Relaxed structures from a DFT study of antisite disorder in PtAl (P213); long-range order parameter 0.75, where 1 is ordered and 0 random

They can include metastable forms, forms that only their symmetry keeps from distorting, and reference structures, such as a clean host or a free molecule. Many lattices were held, and may come from another functional. Learned potentials proposed many of the starting structures, and made any amorphous part.

A periodic cell (96 Al and 96 Pt atoms), relaxed in PBEsol with the lattice free:
192
Lattice="-0.0201 -9.7989 -9.7613 0.1253 -9.8978 9.86 -14.7395 0.079 -0.1091" pbc="T T T"
Pt -4.026 -9.335 -9.045
Pt -13.909 -9.05 -9.041
Pt -10.833 -11.341 -8.215
Al -11.567 -8.999 -8.156
Al -6.38 -8.946 -8.213
Al -1.634 -9.258 -8.119
Pt -5.612 -11.529 -8.031
Pt -0.586 -11.592 -7.935
Pt -8.999 -12.723 -6.806
Al -9.095 -8.051 -6.75
Pt -3.095 -10.682 -6.559
Al -12.969 -10.578 -6.578
Pt -7.812 -10.172 -6.614
Pt -4.534 -8.104 -6.608
Al -13.928 -8.018 -6.65
Pt -11.668 -12.707 -5.813
Al -10.235 -10.622 -5.779
Pt -11.507 -8.236 -5.776
Al -2.08 -7.975 -5.778
Pt -1.762 -13.12 -5.564
Pt -6.594 -12.82 -5.617
Al -10.558 -5.849 -5.634
Al -0.864 -10.744 -5.506
Al -5.423 -10.596 -5.505
Al -6.664 -8.207 -5.382
Pt -13.943 -9.21 -4.453
Pt -14.163 -14.052 -4.283
Pt -9.032 -8.901 -4.259
Al -12.963 -6.637 -4.256
Pt -3.143 -6.291 -4.287
Pt -9.359 -4.186 -4.283
Pt -8.965 -13.559 -4.186
Pt -3.746 -9.109 -4.21
Al -8.187 -6.417 -4.214
Pt -13.827 -4.195 -4.152
Al -7.927 -11.221 -4.096
Al -4.323 -4.132 -4.108
Al -12.979 -11.719 -4.029
Pt -4.08 -14.048 -3.898
Al -3.204 -11.629 -3.918
Al -6.636 -14.171 -3.417
Pt -5.801 -6.289 -3.383
Pt -11.544 -13.96 -3.286
Pt -10.492 -11.314 -3.304
Al -11.481 -9.03 -3.278
Pt -0.58 -6.72 -3.308
Pt -6.294 -9.15 -3.201
Al -1.517 -9.074 -3.172
Pt -10.588 -6.672 -3.17
Al -6.905 -3.941 -3.238
Pt -5.63 -11.814 -3.146
Pt -0.708 -11.668 -3.076
Al -1.603 -4.339 -3.134
Al -11.532 -4.197 -3.116
Al -1.718 -14.011 -3.021
Al -13.944 -8.116 -1.951
Al -13.787 -13.304 -1.919
Pt -13.065 -10.477 -1.932
Al -4.224 -8.013 -1.928
Al -8.642 -17.756 -1.825
Al -9.153 -12.832 -1.819
Al -8.913 -8.063 -1.786
Pt -13.039 -5.684 -1.763
Pt -8.125 -5.592 -1.751
Al -13.961 -3.206 -1.763
Al -9.061 -3.024 -1.832
Pt -3.101 -10.364 -1.708
Pt -12.972 -15.79 -1.612
Pt -8.176 -10.469 -1.632
Pt -3.269 -5.622 -1.631
Pt -8.213 -15.229 -1.547
Al -4.146 -3.242 -1.467
Pt -2.974 -15.497 -1.434
Pt -4.074 -12.921 -1.198
Al -10.662 -15.088 -1.056
Al -5.571 -15.274 -0.954
Al -5.637 -10.626 -0.891
Al -10.558 -0.845 -0.883
Al -11.421 -17.865 -0.842
Al -0.739 -10.635 -0.78
Al -10.594 -10.447 -0.787
Al -10.586 -5.708 -0.791
Al -0.733 -5.745 -0.758
Al -5.719 -5.596 -0.817
Pt -11.536 -3.227 -0.797
Al -5.623 -0.754 -0.807
Pt -6.389 -18.004 -0.737
Pt -11.722 -8.066 -0.691
Pt -1.567 -8.108 -0.715
Pt -6.579 -8.005 -0.712
Pt -1.634 -3.315 -0.708
Pt -6.658 -3.127 -0.715
Al -0.695 -0.894 -0.721
Pt -1.38 -18.17 -0.574
Pt -6.89 -12.966 -0.579
Pt -11.625 -12.797 -0.627
Al -0.594 -15.66 -0.549
Pt -1.325 -13.188 -0.484
Pt -9.087 -4.143 0.492
Al -13.058 -1.678 0.541
Pt -9.267 -18.61 0.578
Al -7.808 -16.478 0.628
Al -13.885 -12.694 0.62
Pt -4.203 -9.02 0.648
Al -3.681 -14.289 0.715
Al -3.131 -11.414 0.665
Al -8.096 -11.273 0.749
Pt -12.678 -10.527 0.733
Pt -9.013 -8.876 0.689
Al -14.258 -8.74 0.656
Al -3.258 -6.637 0.717
Al -8.115 -6.493 0.707
Pt -13.995 -4.14 0.678
Al -3.084 -16.89 0.768
Al -13.154 -16.441 0.775
Al -9.031 -13.928 0.785
Al -12.93 -6.368 0.774
Pt -4.166 -4.208 0.862
Al -3.131 -1.882 0.874
Al -8.168 -1.607 0.878
Pt -5.444 -16.232 1.43
Al -10.424 -16.285 1.535
Al -11.772 -13.851 1.589
Pt -5.546 -11.565 1.64
Al -6.517 -8.987 1.64
Pt -5.708 -6.547 1.588
Al -6.416 -13.963 1.714
Pt -0.727 -11.177 1.747
Pt -10.555 -6.533 1.694
Al -1.675 -4.229 1.731
Al -11.355 -4.065 1.687
Al -6.673 -4.074 1.749
Al -11.194 -8.971 1.788
Al -1.96 -8.97 1.769
Pt -0.666 -6.752 1.753
Al -1.177 -14.021 1.914
Pt -0.675 -16.691 1.985
Pt -10.339 -11.858 1.982
Pt -8.25 -15.45 2.912
Pt -3.026 -15.363 2.857
Pt -8.069 -10.375 3.04
Pt -8.246 -5.556 3.032
Pt -12.657 -15.565 3.122
Al -4.012 -13.012 3.14
Al -14.003 -3.357 3.132
Pt -13.99 -13.04 3.17
Al -12.944 -10.665 3.153
Pt -3.198 -10.616 3.227
Al -4.247 -8.095 3.213
Pt -3.128 -5.78 3.161
Pt -12.88 -5.616 3.235
Al -13.994 -7.908 3.346
Al -8.998 -7.938 3.352
Al -4.203 -3.439 3.373
Al -8.645 -12.88 3.478
Al -5.382 -15.701 3.953
Pt -6.58 -8.283 4.118
Pt -11.528 -8.196 4.102
Al -0.589 -15.441 4.228
Pt -6.223 -13.298 4.193
Al -11.505 -13.088 4.155
Al -5.775 -10.754 4.15
Al -0.851 -10.808 4.237
Al -10.289 -10.553 4.212
Al -0.86 -5.803 4.223
Pt -5.713 -5.692 4.165
Pt -1.772 -8.187 4.263
Al -10.498 -5.445 4.342
Pt -1.903 -13.207 4.463
Pt -14.004 -9.214 5.437
Pt -4.216 -9.248 5.491
Pt -8.162 -6.388 5.556
Al -13.104 -11.614 5.714
Pt -7.914 -11.573 5.673
Pt -8.982 -9.028 5.689
Al -12.948 -6.535 5.65
Al -3.094 -11.457 5.776
Al -3.318 -6.716 5.812
Al -11.487 -9.227 6.375
Pt -10.659 -11.652 6.459
Al -6.523 -9.302 6.55
Pt -5.326 -11.781 6.736
Pt -0.704 -11.671 6.712
Al -1.75 -9.134 6.687
Pt -10.599 -6.904 6.733
Pt -5.69 -6.777 6.692
Pt -0.732 -6.75 6.668
Al -13.968 -8.273 7.905
Pt -3.787 -8.245 7.992
Pt -12.85 -10.513 8.072
Pt -2.984 -10.846 8.301
Pt -7.997 -10.532 8.33

A periodic cell (96 Al and 96 Pt atoms), relaxed in PBEsol with the lattice free:
192
Lattice="4.879 -9.7807 4.9593 14.734 4.9002 -0.0782 -0.0576 4.8392 14.8333" pbc="T T T"
Al 11.562 3.334 0.638
Pt 5.721 0.709 0.677
Pt 4.22 -1.834 1.441
Al 3.225 0.58 1.447
Al 12.941 0.982 1.534
Al 8.106 0.643 1.57
Pt 13.977 3.27 1.597
Al 9.078 3.199 1.713
Al 5.835 -3.33 3.007
Pt 6.672 -0.912 3.125
Pt 11.897 -0.643 3.078
Al 10.693 1.636 3.148
Al 5.849 1.698 3.084
Pt 11.46 4.174 3.124
Pt 1.886 -0.741 3.204
Pt 16.707 -0.596 3.183
Al 15.466 1.749 3.197
Pt 10.488 -2.991 3.302
Pt 8.309 1.722 3.863
Al 4.301 -0.943 3.991
Al 9.106 -0.74 3.999
Al 3.217 1.596 4.007
Pt 13.051 1.853 3.976
Al 14.076 4.1 4.013
Al 8.953 -5.749 4.064
Pt 13.243 -2.928 4.242
Pt 17.858 -3.166 4.314
Al 14.084 -0.488 4.33
Al 9.135 4.233 4.264
Al 3.261 -3.337 4.42
Al 8.108 -3.2 4.507
Al 4.187 -5.835 4.555
Pt 5.221 0.884 5.406
Al 11.256 -1.794 5.494
Pt 10.531 0.69 5.511
Pt 5.727 -4.088 5.57
Pt 0.734 0.769 5.587
Pt 15.845 0.815 5.639
Al 6.621 3.122 5.636
Pt 5.61 -9.089 5.682
Al 11.326 -6.61 5.662
Pt 10.298 -4.311 5.681
Pt 15.301 -4.136 5.748
Al 16.429 -1.702 5.749
Al 1.729 -1.597 5.708
Al 6.6 -1.271 5.708
Al 11.547 3.107 5.685
Al 6.526 -6.62 5.76
Pt 13.192 0.671 6.438
Pt 14.039 3.251 6.376
Pt 8.927 -6.822 6.549
Al 12.751 -4.031 6.524
Pt 4.214 -1.79 6.462
Pt 8.912 -1.774 6.491
Pt 7.844 0.944 6.452
Pt 9.111 3.373 6.548
Al 17.857 -4.166 6.603
Al 13.874 -1.653 6.726
Al 3.112 0.778 6.734
Pt 3.999 3.194 6.85
Al 3.295 -4.224 6.929
Al 13.088 5.498 6.892
Pt 4.038 -6.707 6.957
Al 8.262 -4.328 7.079
Pt 11.459 -0.872 7.877
Pt 11.821 -5.758 7.991
Al 10.331 1.449 7.962
Al 5.79 1.586 8.011
Al 5.622 -8.215 8.107
Pt 1.929 -0.904 8.103
Al 15.271 1.73 8.127
Pt 11.422 3.985 8.101
Pt 6.62 4.079 8.137
Pt 6.493 -5.785 8.176
Al 15.392 -3.25 8.197
Al 5.674 -3.229 8.17
Pt 16.272 -0.858 8.161
Pt 10.382 -3.374 8.326
Pt 6.659 -0.829 8.255
Al 0.641 1.243 8.304
Pt 13.056 -3.176 8.905
Pt 12.698 1.531 9
Al 9.045 4.075 9.013
Pt 9.246 -6.013 9.124
Al 4.232 -0.846 9.07
Pt 3.044 1.798 9.12
Pt 14.048 3.909 9.076
Al 4.193 4.095 9.129
Pt 13.059 6.647 9.104
Pt 3.243 -3.217 9.163
Al 9.226 -1.143 9.203
Al 13.709 -0.795 9.242
Pt 8.098 1.685 9.159
Al 4.115 -5.562 9.267
Al 17.913 -3.215 9.309
Pt 7.905 -3.366 9.371
Al 6.628 -6.616 10.54
Pt 15.334 0.677 10.463
Al 11.481 3.178 10.532
Pt 15.711 -4.09 10.63
Al 6.614 -1.673 10.592
Pt 5.597 0.754 10.614
Pt 10.404 0.784 10.612
Al 6.56 3.182 10.571
Pt 10.502 5.566 10.573
Pt 11.44 -1.782 10.7
Al 16.37 -1.614 10.661
Al 1.593 3.042 10.827
Pt 16.377 3.232 10.772
Pt 15.286 5.717 10.768
Pt 5.702 -4.296 10.852
Pt 10.495 -4.32 10.881
Al 3.071 0.478 11.307
Al 12.93 0.718 11.335
Al 8.029 5.767 11.448
Al 12.966 -4.001 11.467
Al 8.059 0.796 11.49
Al 17.891 0.861 11.455
Pt 8.99 3.254 11.514
Al 12.877 5.663 11.456
Pt 18.969 -1.792 11.572
Pt 4.389 -1.722 11.633
Pt 13.914 8.066 11.637
Al 8.134 -4.149 11.741
Pt 14.053 -1.702 11.716
Pt 4.06 3.017 11.674
Pt 8.846 -1.625 11.822
Pt 13.772 3.092 11.758
Pt 16.367 -0.534 12.888
Al 15.571 1.852 12.913
Al 10.511 6.646 12.927
Al 5.781 1.731 12.983
Al 10.298 1.704 13.019
Pt 6.639 4.162 13.008
Al 6.38 -5.888 13.131
Al 5.602 -3.297 13.146
Al 10.674 -3.057 13.141
Pt 11.695 -0.382 13.099
Pt 11.436 4.062 13.086
Al 15.573 -3.192 13.163
Al 6.802 -0.817 13.197
Pt 1.713 3.949 13.217
Al 15.247 6.619 13.161
Pt 16.477 4.491 13.277
Al 3.15 1.759 13.839
Pt 13.091 -3.309 13.945
Al 4.091 -0.846 13.93
Pt 17.903 1.793 13.851
Al 4.212 4.213 13.935
Al 13.904 4.294 13.914
Pt 12.85 6.594 13.928
Al 12.871 1.716 14.007
Al 8.978 4.194 13.952
Al 13.827 9.034 13.956
Pt 8.001 -3.147 14.093
Pt 7.99 1.354 14.053
Pt 8.056 6.699 14.109
Al 13.996 -0.921 14.188
Al 9.329 -0.838 14.313
Al 18.416 -0.668 14.307
Pt 5.723 -4.359 15.372
Pt 5.469 0.471 15.369
Pt 10.653 1.022 15.445
Al 6.604 3.078 15.421
Pt 11.387 -1.727 15.484
Pt 16.206 -1.479 15.461
Pt 14.883 1.117 15.495
Al 16.434 3.102 15.513
Pt 10.432 5.859 15.463
Pt 10.401 -4.279 15.557
Al 1.575 3.105 15.642
Al 11.299 3.412 15.553
Pt 15.33 5.483 15.668
Al 6.614 -1.822 15.763
Pt 8.938 3.202 16.292
Al 8.022 -4.284 16.517
Al 3.071 0.82 16.462
Pt 17.88 1.037 16.457
Pt 8.915 -1.907 16.621
Al 13.935 3.278 16.592
Pt 13.808 -1.627 16.684
Al 12.715 0.704 16.737
Al 4.1 -1.601 16.757
Pt 8.096 0.738 17.001
Al 5.462 -3.497 17.972
Al 10.554 -3.23 17.98
Al 15.571 1.666 17.999
Pt 6.239 -1.022 18.114
Pt 16.293 -0.716 18.095
Pt 11.361 -0.828 18.195
Al 13.847 -0.649 18.948
Pt 7.91 -3.304 18.952

A periodic cell (96 Al and 96 Pt atoms), relaxed in PBEsol with the lattice free:
192
Lattice="0.0227 -9.7661 -9.8188 0.1473 -9.8199 9.8719 -14.7605 -4.7684 -0.0801" pbc="T T T"
Pt -11.795 -13.658 -8.22
Al -1.801 -8.816 -8.2
Pt -0.743 -11.371 -8.091
Al -5.583 -11.414 -8.036
Al -8.866 -13 -6.859
Al -13.886 -12.858 -6.933
Al -4.176 -13.078 -6.671
Pt -7.912 -10.654 -6.718
Pt -3.388 -10.557 -6.672
Pt -13.197 -15.259 -6.363
Pt -8.188 -15.257 -6.33
Al -5.732 -15.49 -5.801
Al -10.665 -15.357 -5.791
Al -10.361 -10.812 -5.76
Al -0.955 -10.456 -5.785
Pt -6.699 -8.24 -5.725
Pt -1.509 -7.99 -5.716
Pt -11.701 -12.926 -5.533
Pt -1.837 -12.887 -5.499
Al -5.642 -10.513 -5.497
Pt -6.528 -12.998 -5.429
Pt -9.251 -8.952 -4.354
Al -3.994 -14.197 -4.296
Al -14.077 -13.768 -4.323
Pt -14.068 -18.775 -4.187
Al -12.899 -16.383 -4.157
Al -8.009 -11.262 -4.191
Al -12.848 -11.23 -4.197
Pt -13.599 -8.884 -4.229
Pt -4.146 -8.818 -4.244
Al -7.928 -16.495 -4.094
Al -8.936 -13.888 -4.145
Al -3.39 -11.363 -4.079
Al -3.09 -6.413 -4.056
Al -0.667 -16.386 -3.285
Pt -10.436 -16.151 -3.343
Pt -10.336 -11.706 -3.341
Al -6.546 -8.815 -3.252
Al -1.874 -8.832 -3.256
Al -11.42 -18.547 -3.19
Pt -5.424 -16.329 -3.158
Al -11.491 -13.9 -3.158
Pt -0.472 -6.814 -3.242
Pt -1.488 -4.091 -3.24
Al -1.651 -13.853 -3.123
Al -6.299 -13.812 -3.066
Pt -5.726 -11.282 -3.097
Al -0.765 -11.27 -3.097
Pt -5.562 -6.488 -3.102
Al -11.299 -9.101 -2.856
Pt -3.94 -13.125 -2.106
Pt -8.176 -15.042 -1.971
Pt -13.263 -15.29 -1.944
Pt -8.134 -10.169 -1.939
Al -14.001 -17.809 -1.829
Pt -13.117 -10.506 -1.766
Al -14.062 -8.113 -1.845
Pt -8.046 -5.51 -1.784
Pt -2.953 -10.47 -1.712
Al -9.051 -7.863 -1.721
Pt -3.89 -3.206 -1.708
Pt -8.011 -20.212 -1.554
Pt -12.947 -20.129 -1.622
Al -13.958 -12.884 -1.591
Al -4.13 -8.098 -1.642
Pt -3.104 -5.784 -1.587
Al -4.103 -17.855 -1.483
Al -3.094 -15.378 -1.403
Pt -9.169 -17.625 -1.292
Al -9.062 -12.571 -1.348
Pt -1.546 -17.639 -1.216
Al -5.527 -20.405 -0.954
Al -10.474 -19.9 -0.953
Pt -6.583 -3.146 -1.037
Pt -6.475 -17.962 -0.772
Al -10.549 -15.456 -0.819
Al -5.841 -15.412 -0.823
Pt -11.528 -13.076 -0.757
Pt -6.568 -7.914 -0.769
Pt -11.78 -7.586 -0.791
Al -0.715 -5.694 -0.804
Al -10.439 -5.519 -0.8
Pt -1.48 -13.111 -0.701
Pt -6.602 -12.979 -0.721
Al -5.856 -10.496 -0.688
Pt -10.629 -10.34 -0.679
Pt -1.636 -8.121 -0.67
Al -5.563 -5.463 -0.726
Pt -11.883 -17.653 -0.585
Pt -1.46 -3.287 -0.562
Al -0.535 -15.517 -0.526
Al -0.713 -10.564 -0.51
Pt -14.124 -23.665 0.378
Pt -9.155 -3.94 0.547
Al -8.184 -16.382 0.624
Pt -4.165 -13.972 0.637
Al -3.247 -11.589 0.616
Pt -8.157 -11.131 0.597
Al -3.118 -1.766 0.595
Al -12.938 -21.366 0.666
Al -7.744 -21.414 0.666
Pt -9.09 -13.953 0.75
Al -12.84 -11.262 0.673
Pt -4.165 -9.111 0.711
Pt -9 -8.549 0.657
Pt -4.246 -19.181 0.83
Al -13.006 -16.029 0.84
Pt -13.946 -13.743 0.787
Pt -13.885 -8.904 0.756
Al -3.172 -6.642 0.794
Pt -8.944 -19.239 0.937
Al -13.917 -18.653 0.892
Pt -3.025 -16.626 0.88
Al -7.982 -6.249 0.877
Pt -3.935 -4.163 0.856
Al -13.016 -6.285 0.995
Al -10.361 -21.39 1.408
Pt -5.769 -16.331 1.483
Al -11.245 -18.701 1.584
Al -11.335 -8.874 1.574
Pt -6.571 -3.964 1.627
Al -6.55 -18.69 1.674
Al -1.87 -14.057 1.665
Al -6.589 -13.918 1.661
Al -11.456 -13.791 1.719
Pt -0.624 -11.754 1.73
Pt -5.562 -11.54 1.68
Al -6.718 -8.993 1.7
Al -1.627 -9.026 1.748
Pt -5.548 -6.679 1.69
Pt -0.719 -6.549 1.667
Pt -10.499 -6.428 1.66
Pt -10.579 -16.324 1.826
Al -1.589 -4.104 1.786
Pt -0.402 -16.15 1.922
Pt -10.563 -11.415 1.913
Pt -12.688 -19.992 3.038
Pt -8.16 -15.463 3.048
Al -13.869 -12.698 3.047
Pt -3.098 -10.621 3.01
Al -8.849 -17.906 3.123
Al -4.167 -13.204 3.143
Pt -12.948 -10.321 3.133
Al -4.132 -17.723 3.154
Al -8.967 -12.929 3.18
Pt -7.947 -10.622 3.244
Al -4.066 -8.223 3.174
Al -14.014 -7.922 3.197
Pt -13.014 -15.235 3.333
Pt -8.964 -8.119 3.348
Pt -3.186 -5.693 3.298
Al -13.976 -17.644 3.448
Pt -2.947 -15.484 3.397
Pt -6.544 -12.978 4.028
Al -0.698 -5.558 4.001
Pt -5.627 -15.556 4.075
Al -10.509 -15.303 4.123
Pt -1.733 -12.926 4.068
Al -5.562 -10.663 4.1
Al -0.797 -10.583 4.099
Pt -11.604 -8.012 4.115
Pt -11.566 -12.864 4.21
Al -10.315 -10.313 4.199
Pt -6.38 -8.197 4.217
Al -11.297 -18.139 4.346
Pt -1.393 -8.049 4.284
Al -0.58 -15.252 4.411
Pt -8.845 -14.035 5.522
Al -13.837 -13.815 5.487
Pt -4.001 -9.28 5.545
Al -12.705 -16.312 5.598
Al -7.814 -16.313 5.552
Pt -3.999 -13.965 5.568
Al -12.829 -11.177 5.607
Al -3.253 -6.908 5.562
Pt -8.035 -11.453 5.789
Al -2.853 -11.752 6.017
Pt -8.993 -8.918 5.957
Al -6.372 -13.9 6.43
Pt -10.407 -16.316 6.542
Al -11.143 -13.815 6.511
Pt -5.391 -11.534 6.518
Al -1.663 -9.203 6.504
Pt -10.611 -11.241 6.638
Pt -0.196 -11.231 6.622
Al -6.487 -9.181 6.57
Al -8.843 -12.851 7.904
Al -13.784 -12.716 8.003
Pt -3.119 -10.351 8.14
Al -12.865 -15.284 8.161
Pt -11.358 -13.01 8.833
Al -0.817 -10.622 9.012
